Relaxed point defects in BiIn4Te3 (I4/mmm)

Each is one defect in a periodic cell, named by the atoms that it adds and removes. Nearby atoms may have rearranged, and its site needn't be the most stable one. Unless it was free, the lattice is the bulk crystal's, which may come from another functional.

One interstitial O atom (Bi8In32OTe24), relaxed in r2SCAN+rVV10 with the lattice free:
65
Lattice="-12.4665 0.0358 -0.0001 6.2153 6.2154 12.3221 -0.0718 24.9332 24.6439" pbc="T T T"
In -9.346 3.123 3.088
In -3.118 3.088 3.092
Te -0.007 3.121 3.096
In -6.231 3.162 6.183
In 0.006 3.157 6.189
In -9.415 6.238 6.189
In -3.169 6.223 6.168
Te -0.053 6.261 6.196
Te -3.216 6.231 9.24
In -6.298 6.266 9.244
Te 3.024 6.197 9.309
In -0.091 6.299 9.277
In -9.369 9.34 9.259
In -3.131 9.339 9.261
Te -6.259 9.372 9.256
Bi -0.504 6.712 12.342
Te 3.119 9.147 12.336
In -6.165 9.31 12.337
Te -3.082 9.29 12.337
In 0.17 9.611 12.335
In -9.328 12.287 12.336
Bi -6.199 12.406 12.338
In -3.102 12.372 12.337
Te -0.022 9.422 15.434
Te 3.07 12.423 15.411
In -6.286 12.494 15.425
Te -3.164 12.466 15.418
In -0.059 12.504 15.433
In -9.369 15.577 15.407
Te -6.251 15.604 15.411
In -3.131 15.577 15.414
Te -0.073 12.496 18.499
In -6.266 15.628 18.49
Bi -3.147 15.571 18.497
In -0.03 15.623 18.484
Bi 3.073 15.565 18.493
In -9.451 18.705 18.484
In -3.205 18.69 18.505
Te -6.274 15.675 21.562
Te -3.181 18.675 21.584
In -0.071 18.71 21.576
Te 3.051 18.682 21.578
In -6.309 18.757 21.566
In -9.383 21.828 21.581
In -3.154 21.793 21.587
Te -12.502 21.856 21.584
Te -6.276 21.902 21.631
Bi -6.254 18.813 24.66
Te -2.954 21.593 24.658
Te -9.226 21.806 24.658
In 0.136 21.752 24.658
In -5.977 21.882 24.659
O -5.262 23.901 24.659
In -3.243 24.616 24.659
In -9.69 24.756 24.657
Bi -0.175 24.893 24.66
Te -6.276 21.902 27.687
Te -3.264 24.915 27.687
In -6.376 25.015 27.726
In -0.117 24.949 27.755
Te 2.965 24.912 27.756
Te 6.126 24.943 30.801
Te -0.109 24.963 30.821
Bi -3.183 28.037 30.819
Bi 3.037 28.032 30.824
